Relaxed structures from a DFT study of interstitial H in HfZrO4 (P21)

They can include metastable forms and reference structures, such as a clean host or a free molecule. Learned potentials proposed many of the starting structures, and made any amorphous part.

A periodic cell (HHf32O128Zr32, atomic moments summing to 0.7 μB), relaxed in r2SCAN:
193
Lattice="10.1016 -10.1551 -0.0009 -10.1016 -10.1551 0.0009 -10.097 0 -10.5312" pbc="T T T"
Hf -13.984 -15.22 -10.361
Hf -8.927 -15.225 -10.373
Hf -13.965 -10.158 -10.38
Hf -19.022 -10.149 -10.355
Hf -8.933 -10.143 -10.363
Hf -3.883 -10.14 -10.362
Hf -13.976 -5.075 -10.363
Hf -8.933 -5.067 -10.363
O -7.933 -17.04 -9.837
O -12.947 -11.958 -9.838
O -7.9 -11.943 -9.834
O -2.842 -11.938 -9.83
O -12.963 -6.865 -9.833
O -7.905 -6.868 -9.836
O -2.87 -6.879 -9.843
O -7.903 -1.787 -9.835
O -15.305 -8.883 -9.38
O -10.295 -13.954 -9.334
O -5.245 -13.938 -9.331
O -10.299 -8.871 -9.338
O -5.254 -8.87 -9.328
O -0.238 -8.874 -9.339
O -10.306 -3.801 -9.336
O -5.254 -3.796 -9.336
O -10.337 -16.484 -9.165
O -5.28 -16.479 -9.125
O -15.333 -11.409 -9.149
O -10.282 -11.415 -9.133
O -5.233 -11.409 -9.133
O -0.181 -11.414 -9.125
O -10.291 -6.338 -9.13
O -5.239 -6.336 -9.128
O -7.972 -19.556 -8.623
O -13.003 -14.522 -8.609
O -7.942 -14.516 -8.62
O -2.905 -14.515 -8.608
O -12.991 -9.46 -8.609
O -7.948 -9.443 -8.61
O -2.907 -9.45 -8.605
O -7.949 -4.364 -8.611
Zr -9.068 -17.783 -8.127
Zr -13.985 -12.665 -8.068
Zr -8.919 -12.676 -8.07
Zr -3.862 -12.662 -8.073
Zr -14.012 -7.623 -8.061
Zr -8.922 -7.6 -8.068
Zr -3.873 -7.6 -8.066
Zr -8.91 -2.52 -8.055
Zr -6.207 -15.129 -7.751
H -6.62 -17.723 -7.727
Zr -11.301 -15.202 -7.731
Zr -1.206 -10.162 -7.73
Zr -16.302 -10.076 -7.722
Zr -11.287 -10.144 -7.732
Zr -6.239 -10.139 -7.736
Zr -11.299 -5.072 -7.729
Zr -6.24 -5.062 -7.735
O -7.247 -17.058 -7.251
O -12.254 -11.997 -7.194
O -7.199 -11.995 -7.196
O -2.16 -11.988 -7.184
O -12.283 -6.901 -7.174
O -7.211 -6.905 -7.191
O -2.152 -6.906 -7.199
O -7.235 -1.801 -7.167
O -9.916 -13.959 -6.672
O -4.852 -13.935 -6.667
O -9.91 -8.875 -6.675
O -4.874 -8.874 -6.673
O 0.16 -8.889 -6.684
O -9.929 -3.802 -6.669
O -4.873 -3.805 -6.674
O -14.834 -8.917 -6.558
O -9.891 -16.5 -6.492
O -4.925 -16.484 -6.461
O -14.948 -11.428 -6.466
O -9.895 -11.419 -6.47
O -4.856 -11.407 -6.468
O 0.183 -11.417 -6.457
O -9.913 -6.34 -6.471
O -4.858 -6.338 -6.467
O -7.249 -14.492 -5.981
O -2.209 -14.49 -5.96
O -7.252 -9.414 -5.968
O -2.211 -9.408 -5.966
O -7.26 -4.328 -5.971
O -2.201 -4.337 -5.966
O -12.248 -9.45 -5.939
O 2.862 -9.381 -5.939
Hf -6.184 -17.807 -5.366
Hf -11.267 -12.688 -5.441
Hf -6.222 -12.678 -5.433
Hf -1.175 -12.692 -5.429
Hf -11.284 -7.617 -5.443
Hf -6.228 -7.61 -5.44
Hf -1.179 -7.611 -5.442
Hf -6.228 -2.521 -5.449
Hf -8.928 -15.223 -5.102
Hf -3.882 -15.238 -5.096
Hf -13.954 -10.166 -5.081
Hf 1.183 -10.152 -5.104
Hf -8.932 -10.145 -5.099
Hf -3.883 -10.145 -5.096
Hf -8.934 -5.072 -5.103
Hf -3.885 -5.069 -5.098
O -2.864 -17.038 -4.566
O -7.898 -11.948 -4.569
O -2.851 -11.945 -4.568
O 2.202 -11.941 -4.554
O -7.904 -6.869 -4.57
O -2.85 -6.872 -4.572
O 2.22 -6.863 -4.596
O -2.839 -1.819 -4.56
O -5.252 -13.959 -4.072
O -0.196 -13.951 -4.066
O -10.294 -8.873 -4.064
O -5.249 -8.875 -4.074
O -0.191 -8.874 -4.079
O -5.25 -3.799 -4.069
O -0.197 -3.8 -4.071
O 4.855 -8.883 -4.019
O -0.191 -16.491 -3.87
O -10.28 -11.416 -3.863
O -5.235 -11.418 -3.869
O -0.181 -11.414 -3.863
O 4.871 -11.419 -3.858
O -5.237 -6.338 -3.866
O -0.177 -6.34 -3.878
O -5.224 -16.501 -3.843
O -7.947 -14.522 -3.352
O -2.887 -19.596 -3.333
O -2.9 -14.524 -3.347
O 2.15 -14.523 -3.345
O -7.948 -9.441 -3.349
O -2.893 -9.44 -3.347
O 2.157 -9.438 -3.341
O -2.901 -4.376 -3.342
Zr -3.868 -17.761 -2.78
Zr -8.919 -12.68 -2.799
Zr -3.868 -12.681 -2.803
Zr 1.182 -12.677 -2.8
Zr -8.928 -7.601 -2.805
Zr -3.873 -7.601 -2.803
Zr 1.181 -7.603 -2.806
Zr -3.869 -2.532 -2.797
Zr -6.24 -15.214 -2.463
Zr -1.183 -15.209 -2.475
Zr -11.28 -10.146 -2.467
Zr -6.239 -10.14 -2.477
Zr -1.181 -10.137 -2.474
Zr 3.864 -10.145 -2.458
Zr -6.238 -5.062 -2.473
Zr -1.187 -5.064 -2.473
O -2.161 -17.049 -1.932
O -7.21 -11.982 -1.929
O -2.157 -11.981 -1.928
O 2.892 -11.984 -1.921
O -7.215 -6.903 -1.927
O -2.162 -6.902 -1.928
O 2.888 -6.905 -1.93
O -2.159 -1.83 -1.922
O -4.873 -13.954 -1.404
O 0.181 -13.953 -1.406
O -9.927 -8.873 -1.403
O -4.879 -8.874 -1.425
O 0.181 -8.87 -1.411
O 5.227 -8.878 -1.389
O -4.877 -3.801 -1.403
O 0.175 -3.799 -1.409
O -4.864 -16.49 -1.194
O 0.191 -16.486 -1.215
O -9.907 -11.416 -1.199
O -4.855 -11.415 -1.218
O 0.194 -11.411 -1.202
O 5.243 -11.416 -1.197
O -4.864 -6.338 -1.199
O 0.189 -6.334 -1.206
O -2.206 -14.489 -0.704
O 2.845 -14.485 -0.704
O -7.254 -9.412 -0.71
O -2.196 -9.403 -0.709
O 2.843 -9.408 -0.699
O 7.888 -9.403 -0.708
O -2.209 -4.333 -0.702
O 2.84 -4.329 -0.705
Hf -1.2 -17.754 -0.198
Hf -6.224 -12.673 -0.166
Hf -1.175 -12.688 -0.174
Hf 3.869 -12.681 -0.175
Hf -6.241 -7.612 -0.182
Hf -1.184 -7.602 -0.169
Hf 3.869 -7.606 -0.168
Hf -1.173 -2.532 -0.171

A periodic cell (HHf16O64Zr16, charge +1), relaxed in r2SCAN:
97
Lattice="-0.0046 0 10.5321 10.0993 0 5.2652 -0.0023 10.1551 5.266" pbc="T T T"
O 2.151 0.699 1.889
Zr 1.168 2.545 2.466
Zr 3.884 0.091 2.817
O 2.892 3.23 3.321
O 0.17 1.259 3.85
O 5.247 1.304 3.879
O 0.174 6.353 3.852
O 0.186 3.81 4.053
O 2.845 5.818 4.534
O 7.899 0.738 4.558
O 2.841 0.751 4.553
Hf 3.87 2.563 5.097
Hf 1.152 0.007 5.428
Hf 6.21 0.019 5.424
Hf 1.165 5.085 5.421
O 2.188 3.292 5.955
O 7.23 3.276 5.961
O 2.259 8.334 5.966
O 4.846 6.351 6.426
O 4.834 1.283 6.463
O 9.879 1.286 6.458
O 4.851 3.812 6.659
H 2.829 8.51 6.761
O 2.135 0.711 7.173
O 7.185 0.704 7.182
O 2.116 5.785 7.181
O 7.196 5.802 7.176
Zr 6.214 2.549 7.735
Zr 1.161 2.56 7.717
Zr 6.205 7.638 7.709
Zr 1.057 7.567 7.812
Zr 3.849 0.018 8.036
Zr 3.834 5.089 8.038
Zr 8.893 0 8.054
Zr 8.902 5.09 8.051
O 2.852 8.351 8.5
O 2.869 3.254 8.598
O 7.924 3.254 8.599
O 7.93 8.327 8.584
O 0.169 1.277 9.126
O 5.208 1.276 9.129
O 0.122 6.324 9.135
O 5.199 6.362 9.088
O 0.173 3.81 9.317
O 5.218 3.82 9.313
O 0.161 8.873 9.35
O 5.215 8.914 9.292
O 2.828 0.74 9.812
O 7.88 0.736 9.815
O 7.883 5.831 9.814
O 2.799 5.852 9.794
Hf 3.85 2.544 10.343
Hf 8.912 2.543 10.346
Hf 3.854 7.627 10.322
Hf 8.918 7.62 10.334
Hf 6.196 0.021 10.688
Hf 1.117 0.068 10.673
Hf 1.151 5.069 10.696
Hf 6.201 5.083 10.666
O 2.18 3.281 11.223
O 7.236 3.284 11.218
O 2.182 8.36 11.198
O 7.249 8.375 11.206
O 4.833 1.294 11.738
O 9.882 1.279 11.723
O 4.833 6.364 11.681
O 9.879 6.362 11.726
O 4.851 3.82 11.908
O 9.896 3.816 11.914
O 4.845 8.896 11.892
O 9.951 8.893 11.931
O 7.179 0.708 12.442
O 2.138 5.786 12.434
O 7.176 5.78 12.427
Zr 6.235 7.639 12.937
Zr 6.215 2.568 12.977
Zr 1.167 7.623 12.977
Zr 8.888 0.013 13.315
Zr 3.841 5.07 13.287
Zr 8.866 5.064 13.307
O 7.951 8.296 13.842
O 7.922 3.241 13.864
O 2.886 8.321 13.86
O 5.228 6.348 14.339
O 5.279 8.896 14.53
O 5.224 3.829 14.58
O 0.205 8.89 14.606
O 7.869 5.808 15.085
Hf 3.979 7.571 15.495
Hf 8.902 2.552 15.62
Hf 8.875 7.611 15.639
Hf 6.217 5.06 15.964
O 7.203 8.366 16.475
O 9.886 6.354 16.986
O 4.799 8.899 17.148
O 9.897 3.811 17.191
O 9.898 8.89 17.202

A periodic cell (HHf16O64Zr16, charge +1), relaxed in r2SCAN:
97
Lattice="-0.0046 0 10.5321 10.0993 0 5.2652 -0.0023 10.1551 5.266" pbc="T T T"
O 2.237 0.7 1.889
Zr 1.153 2.619 2.483
O 2.891 3.247 3.349
O 0.213 1.276 3.843
O 5.287 1.285 3.92
O 0.175 6.349 3.864
O 0.198 3.824 4.058
O 2.865 0.738 4.564
O 7.928 0.716 4.585
O 2.839 5.829 4.56
Hf 3.877 2.556 5.112
Hf 1.176 0.004 5.446
Hf 1.165 5.095 5.44
Hf 6.246 0.017 5.482
O 2.197 3.288 5.971
O 7.246 3.279 5.96
O 2.17 8.358 5.957
O 4.848 1.286 6.495
O 9.946 1.285 6.461
O 4.849 6.358 6.459
O 4.864 3.822 6.66
O 2.155 0.714 7.21
O 7.215 0.729 7.204
O 2.155 5.803 7.187
O 7.197 5.785 7.181
Zr 1.177 2.557 7.73
Zr 6.233 2.569 7.735
Zr 1.187 7.636 7.733
Zr 6.24 7.61 7.724
Zr 3.863 0.02 8.084
Zr 8.919 0.018 8.079
Zr 3.868 5.107 8.05
Zr 8.909 5.101 8.057
Zr 3.989 10.128 8.185
O 7.956 3.248 8.602
O 2.897 3.258 8.611
O 2.899 8.335 8.625
O 7.926 8.32 8.605
O 0.163 1.256 9.103
O 0.184 6.353 9.128
O 5.224 6.367 9.131
O 5.217 1.297 9.159
O 0.194 3.805 9.331
O 5.267 3.845 9.309
O 0.199 8.901 9.331
O 5.256 8.894 9.371
O 7.901 0.748 9.843
O 2.853 5.812 9.837
O 7.891 5.82 9.826
O 2.82 0.767 9.931
Hf 3.906 2.617 10.342
Hf 8.918 2.55 10.363
Hf 3.866 7.607 10.384
Hf 8.892 7.601 10.364
Hf 6.209 0.017 10.712
Hf 1.166 5.083 10.693
Hf 6.219 5.103 10.707
O 7.241 3.285 11.232
O 2.197 8.36 11.24
O 7.238 8.355 11.246
O 2.203 3.278 11.251
H 2.806 0.865 11.615
O 9.902 1.28 11.718
O 4.849 6.364 11.744
O 9.895 6.362 11.737
O 4.805 1.29 11.772
O 4.862 3.833 11.915
O 9.91 3.819 11.93
O 9.906 8.906 11.926
O 4.864 8.905 11.97
O 7.171 0.725 12.466
O 2.144 5.787 12.452
O 7.202 5.793 12.456
Zr 6.223 2.577 12.999
Zr 1.174 7.619 12.993
Zr 6.225 7.632 13.024
Zr 8.88 0.004 13.3
Zr 3.853 5.095 13.335
Zr 8.914 5.094 13.331
O 7.938 3.245 13.877
O 7.94 8.342 13.878
O 2.862 8.355 13.892
O 5.216 6.36 14.398
O 5.232 3.823 14.587
O 0.147 8.869 14.574
O 5.224 8.906 14.622
O 7.889 5.832 15.091
Hf 8.915 2.539 15.624
Hf 3.852 7.626 15.637
Hf 8.922 7.628 15.625
Hf 1.051 10.108 15.885
Hf 6.214 5.087 15.956
O 7.251 8.38 16.501
O 9.895 6.357 16.992
O 9.904 3.827 17.195
O 4.866 8.895 17.226
O 9.915 8.894 17.196

A periodic cell (HHf32O128Zr32, charge -1), relaxed in r2SCAN:
193
Lattice="10.1016 -10.1551 -0.0009 -10.1016 -10.1551 0.0009 -10.097 0 -10.5312" pbc="T T T"
Hf -13.964 -15.236 -10.36
Hf -8.904 -15.162 -10.358
Hf -3.872 -10.155 -10.353
Hf -13.98 -10.146 -10.365
Hf -8.924 -10.133 -10.372
Hf -13.947 -5.079 -10.359
Hf -8.917 -5.067 -10.363
Hf -19.056 -10.059 -10.341
H -8.808 -18.282 -10.136
O -12.952 -11.951 -9.84
O -2.849 -11.959 -9.841
O -7.9 -11.907 -9.846
O -12.906 -6.881 -9.83
O -7.888 -6.866 -9.831
O -2.823 -6.883 -9.829
O -7.886 -1.79 -9.838
O -7.582 -16.636 -9.655
O -5.244 -13.979 -9.381
O -10.308 -13.939 -9.335
O -15.365 -8.879 -9.317
O -10.292 -8.864 -9.333
O -5.266 -8.877 -9.339
O -10.283 -3.8 -9.34
O -5.236 -3.805 -9.343
O -10.228 -16.496 -9.171
O -0.443 -8.958 -9.223
O -5.1 -16.505 -9.094
O -15.32 -11.422 -9.124
O -10.296 -11.394 -9.141
O -5.248 -11.434 -9.128
O -0.176 -11.43 -9.132
O -10.262 -6.332 -9.125
O -5.215 -6.345 -9.125
O -12.984 -14.529 -8.611
O -2.87 -14.516 -8.62
O -7.942 -14.366 -8.614
O -12.994 -9.455 -8.615
O -2.983 -9.504 -8.561
O -7.946 -9.438 -8.608
O -7.932 -4.365 -8.614
O -7.978 -19.698 -8.549
Zr -8.899 -17.843 -8.206
Zr -13.956 -12.691 -8.07
Zr -3.887 -12.708 -8.071
Zr -8.93 -12.626 -8.064
Zr -8.91 -7.598 -8.062
Zr -3.856 -7.622 -8.066
Zr -8.907 -2.509 -8.089
Zr -13.937 -7.617 -8.039
Zr -6.32 -15.317 -7.83
Zr -11.261 -15.227 -7.738
Zr -16.315 -10.166 -7.715
Zr -1.215 -10.161 -7.701
Zr -11.284 -10.13 -7.731
Zr -6.231 -10.138 -7.735
Zr -11.269 -5.055 -7.738
Zr -6.224 -5.066 -7.738
O -7.227 -17.132 -7.178
O -12.256 -11.975 -7.193
O -2.172 -12.025 -7.187
O -7.228 -11.939 -7.177
O -12.24 -6.895 -7.184
O -7.202 -6.901 -7.186
O -2.151 -6.906 -7.199
O -7.193 -1.851 -7.188
O -4.906 -13.992 -6.724
O -9.924 -13.933 -6.679
O -14.958 -8.896 -6.659
O -9.919 -8.869 -6.673
O -4.879 -8.88 -6.658
O 0.201 -8.87 -6.655
O -9.911 -3.799 -6.676
O -4.862 -3.808 -6.677
O -9.919 -16.47 -6.475
O -4.872 -16.521 -6.454
O -14.949 -11.427 -6.464
O -9.919 -11.395 -6.46
O -4.859 -11.432 -6.467
O 0.187 -11.419 -6.465
O -9.893 -6.335 -6.46
O -4.849 -6.344 -6.461
O -7.265 -14.515 -5.999
O -2.205 -14.499 -5.97
O -12.307 -9.396 -5.972
O -7.258 -9.391 -5.965
O -2.211 -9.401 -5.957
O -7.242 -4.344 -5.967
O -2.198 -4.329 -5.98
O 2.878 -9.451 -5.945
Hf -6.236 -12.72 -5.47
Hf -1.148 -7.603 -5.453
Hf -6.233 -17.779 -5.434
Hf -11.272 -12.686 -5.439
Hf -1.174 -12.7 -5.441
Hf -11.265 -7.604 -5.431
Hf -6.219 -7.608 -5.434
Hf -6.225 -2.54 -5.437
Hf -8.933 -15.227 -5.111
Hf -3.895 -15.239 -5.121
Hf -3.889 -10.158 -5.094
Hf -13.982 -10.145 -5.096
Hf -8.921 -10.146 -5.093
Hf 1.168 -10.141 -5.108
Hf -8.922 -5.066 -5.098
Hf -3.865 -5.078 -5.1
O -2.845 -17.028 -4.567
O -7.898 -11.953 -4.576
O 2.2 -11.956 -4.576
O -2.843 -11.946 -4.569
O -2.84 -6.872 -4.572
O 2.202 -6.867 -4.565
O -2.843 -1.787 -4.567
O -7.89 -6.865 -4.548
O -5.243 -13.96 -4.093
O -0.191 -13.957 -4.073
O -10.292 -8.876 -4.077
O -5.249 -8.878 -4.062
O -0.201 -8.873 -4.064
O 4.859 -8.876 -4.061
O -5.24 -3.805 -4.074
O -0.194 -3.796 -4.071
O -5.227 -16.496 -3.854
O -0.179 -16.493 -3.862
O -10.279 -11.417 -3.866
O -5.23 -11.424 -3.866
O -0.177 -11.415 -3.865
O 4.87 -11.417 -3.867
O -5.226 -6.343 -3.851
O -0.178 -6.337 -3.865
O -2.898 -19.593 -3.352
O -7.937 -14.514 -3.354
O -2.892 -14.525 -3.355
O 2.165 -14.514 -3.354
O 2.156 -9.434 -3.352
O -2.884 -4.365 -3.352
O -7.945 -9.445 -3.334
O -2.899 -9.448 -3.344
Zr -3.856 -17.752 -2.791
Zr -8.912 -12.67 -2.797
Zr -3.869 -12.687 -2.81
Zr 1.191 -12.672 -2.803
Zr -8.923 -7.6 -2.796
Zr -3.854 -7.607 -2.803
Zr 1.187 -7.598 -2.805
Zr -3.868 -2.528 -2.801
Zr -6.234 -15.216 -2.476
Zr -1.187 -15.215 -2.467
Zr -11.303 -10.157 -2.475
Zr -6.227 -10.144 -2.46
Zr -1.183 -10.14 -2.476
Zr 3.868 -10.129 -2.474
Zr -6.234 -5.06 -2.467
Zr -1.174 -5.053 -2.469
O -2.141 -17.052 -1.912
O -7.194 -11.995 -1.937
O -2.161 -11.98 -1.933
O 2.891 -11.949 -1.936
O -7.226 -6.901 -1.879
O -2.155 -6.897 -1.927
O 2.895 -6.896 -1.927
O -2.154 -1.839 -1.927
O -4.867 -13.959 -1.419
O 0.168 -13.936 -1.416
O -9.978 -8.882 -1.439
O -4.846 -8.874 -1.398
O 0.182 -8.873 -1.413
O 5.227 -8.871 -1.409
O -4.864 -3.805 -1.425
O 0.194 -3.79 -1.408
O -4.848 -16.493 -1.198
O 0.241 -16.476 -1.199
O -9.902 -11.393 -1.201
O -4.851 -11.417 -1.199
O 0.193 -11.404 -1.206
O 5.246 -11.414 -1.206
O -4.865 -6.34 -1.182
O 0.203 -6.331 -1.204
O 2.824 -14.406 -0.756
O -2.204 -14.481 -0.706
O -7.21 -9.434 -0.702
O -2.196 -9.414 -0.702
O 2.842 -9.389 -0.712
O 7.873 -9.412 -0.709
O -2.183 -4.331 -0.707
O 2.854 -4.335 -0.704
Hf -1.127 -17.773 -0.163
Hf -6.232 -12.685 -0.171
Hf -1.18 -12.675 -0.181
Hf 3.874 -12.674 -0.177
Hf -6.218 -7.6 -0.162
Hf -1.16 -7.608 -0.177
Hf 3.882 -7.605 -0.176
Hf -1.155 -2.514 -0.165

A periodic cell (HHf32O128Zr32, charge -1), relaxed in r2SCAN:
193
Lattice="10.1016 -10.1551 -0.0009 -10.1016 -10.1551 0.0009 -10.097 0 -10.5312" pbc="T T T"
Hf -13.965 -15.24 -10.356
Hf -13.965 -10.154 -10.353
Hf -3.893 -10.171 -10.352
Hf -8.937 -10.089 -10.365
Hf -13.949 -5.078 -10.378
Hf -8.919 -5.061 -10.362
Hf -19.016 -10.134 -10.34
Hf -8.903 -15.288 -10.228
O -7.907 -17.071 -9.869
O -2.936 -6.932 -9.881
O -12.938 -11.953 -9.828
O -2.828 -11.943 -9.823
O -7.89 -11.787 -9.839
O -12.949 -6.878 -9.824
O -7.898 -6.858 -9.832
O -7.884 -1.786 -9.824
O -5.119 -13.956 -9.369
O -10.238 -13.948 -9.292
O -15.332 -8.877 -9.336
O -5.26 -8.886 -9.337
O -0.187 -8.885 -9.334
O -10.31 -8.848 -9.319
O -10.279 -3.786 -9.334
O -5.228 -3.8 -9.334
O -10.511 -16.564 -9.249
O -5.243 -16.492 -9.139
O -15.32 -11.419 -9.117
O -10.289 -11.393 -9.129
O -5.229 -11.435 -9.081
O -0.165 -11.413 -9.121
O -10.277 -6.32 -9.127
O -5.251 -6.334 -9.124
O -7.613 -14.1 -8.82
O -7.922 -19.579 -8.613
O -12.965 -14.536 -8.612
O -2.851 -14.533 -8.608
O -2.894 -9.453 -8.602
O -12.994 -9.443 -8.599
O -7.946 -9.394 -8.598
O -7.934 -4.358 -8.608
H -8.823 -15.727 -8.24
Zr -8.953 -17.665 -8.08
Zr -13.949 -12.689 -8.062
Zr -3.842 -12.688 -8.064
Zr -8.892 -12.607 -8.076
Zr -13.969 -7.594 -8.057
Zr -8.914 -7.581 -8.055
Zr -3.86 -7.603 -8.075
Zr -8.908 -2.518 -8.06
Zr -11.222 -15.226 -7.736
Zr -6.249 -15.216 -7.745
Zr -16.342 -10.133 -7.734
Zr -11.286 -10.122 -7.721
Zr -6.233 -10.123 -7.73
Zr -1.165 -10.123 -7.738
Zr -11.269 -5.057 -7.726
Zr -6.226 -5.056 -7.729
O -7.167 -17.075 -7.182
O -12.254 -11.971 -7.185
O -2.135 -11.979 -7.187
O -12.248 -6.905 -7.187
O -7.208 -6.883 -7.179
O -2.171 -6.913 -7.189
O -7.199 -1.824 -7.186
O -7.228 -11.895 -7.136
O -4.887 -13.959 -6.692
O -9.874 -13.932 -6.671
O -14.964 -8.877 -6.669
O -9.92 -8.86 -6.663
O -4.868 -8.873 -6.665
O 0.187 -8.857 -6.665
O -9.911 -3.789 -6.663
O -4.859 -3.797 -6.672
O -4.83 -16.489 -6.467
O -14.949 -11.417 -6.45
O -9.914 -11.388 -6.452
O 0.211 -11.403 -6.461
O -9.901 -6.328 -6.456
O -4.852 -6.328 -6.464
O -4.844 -11.419 -6.449
O 0.132 -6.342 -6.41
O -7.271 -14.477 -6.009
O -2.203 -14.472 -5.963
O -12.304 -9.402 -5.956
O -7.254 -9.375 -5.954
O -2.199 -9.421 -5.962
O 2.864 -9.417 -5.953
O -7.249 -4.318 -5.965
O -2.184 -4.321 -5.977
Hf -6.216 -17.765 -5.441
Hf -11.272 -12.68 -5.438
Hf -6.221 -12.678 -5.44
Hf -1.164 -12.673 -5.435
Hf -11.271 -7.602 -5.428
Hf -6.219 -7.594 -5.431
Hf -1.192 -7.627 -5.423
Hf -6.22 -2.524 -5.43
Hf -8.932 -15.22 -5.095
Hf -3.867 -15.227 -5.094
Hf -13.978 -10.152 -5.086
Hf -8.92 -10.135 -5.09
Hf -3.879 -10.148 -5.092
Hf 1.181 -10.135 -5.095
Hf -8.924 -5.06 -5.091
Hf -3.864 -5.06 -5.103
O -2.852 -17.025 -4.566
O -7.89 -11.938 -4.553
O -2.84 -11.943 -4.556
O 2.212 -11.936 -4.558
O -7.895 -6.853 -4.557
O -2.851 -6.86 -4.558
O 2.204 -6.866 -4.572
O -2.842 -1.791 -4.556
O -5.242 -13.952 -4.079
O -0.194 -13.947 -4.065
O -10.292 -8.869 -4.064
O -5.246 -8.873 -4.063
O -0.192 -8.874 -4.059
O 4.858 -8.88 -4.062
O -5.24 -3.796 -4.075
O -0.194 -3.794 -4.068
O -5.233 -16.491 -3.865
O -0.183 -16.485 -3.866
O -10.275 -11.414 -3.854
O -5.226 -11.417 -3.854
O -0.178 -11.409 -3.859
O -5.225 -6.335 -3.869
O 4.877 -11.418 -3.839
O -0.173 -6.335 -3.84
O -7.935 -14.509 -3.359
O 2.156 -14.509 -3.352
O -2.888 -19.592 -3.342
O -2.887 -14.519 -3.337
O -7.945 -9.444 -3.333
O -2.889 -9.433 -3.342
O 2.16 -9.442 -3.335
O -2.889 -4.363 -3.343
Zr -3.876 -17.761 -2.8
Zr -8.911 -12.67 -2.795
Zr -3.855 -12.683 -2.794
Zr 1.18 -12.676 -2.786
Zr -8.921 -7.589 -2.787
Zr -3.871 -7.595 -2.797
Zr 1.193 -7.595 -2.796
Zr -3.882 -2.535 -2.773
Zr -6.229 -15.21 -2.469
Zr -1.16 -15.207 -2.452
Zr -11.287 -10.147 -2.464
Zr -6.236 -10.141 -2.466
Zr -1.182 -10.136 -2.464
Zr -6.245 -5.072 -2.475
Zr -1.175 -5.055 -2.47
Zr 3.859 -10.165 -2.44
O -2.16 -17.05 -1.935
O -7.2 -11.985 -1.919
O -2.154 -11.978 -1.91
O 2.882 -12.005 -1.897
O -7.18 -6.939 -1.942
O -2.163 -6.888 -1.917
O 2.889 -6.877 -1.923
O -2.159 -1.834 -1.921
O -4.865 -13.954 -1.406
O 0.167 -13.927 -1.394
O -9.93 -8.874 -1.404
O -4.864 -8.884 -1.403
O 0.166 -8.854 -1.408
O 5.227 -8.889 -1.404
O -4.89 -3.822 -1.42
O 0.191 -3.793 -1.407
O -4.863 -16.488 -1.211
O 0.224 -16.475 -1.214
O -9.899 -11.409 -1.191
O -4.849 -11.416 -1.192
O 0.192 -11.388 -1.192
O -4.843 -6.349 -1.205
O 0.196 -6.325 -1.192
O 5.208 -11.446 -1.149
O -2.197 -14.486 -0.689
O 2.821 -14.544 -0.734
O -7.244 -9.418 -0.702
O -2.202 -9.4 -0.696
O 2.826 -9.357 -0.719
O 7.883 -9.447 -0.706
O -2.19 -4.318 -0.704
O 2.852 -4.321 -0.703
Hf -1.203 -17.779 -0.2
Hf -6.214 -12.684 -0.164
Hf -1.153 -12.689 -0.166
Hf -6.204 -7.625 -0.182
Hf -1.176 -7.594 -0.17
Hf 3.878 -7.599 -0.171
Hf -1.162 -2.519 -0.166
Hf 3.793 -12.77 -0.088
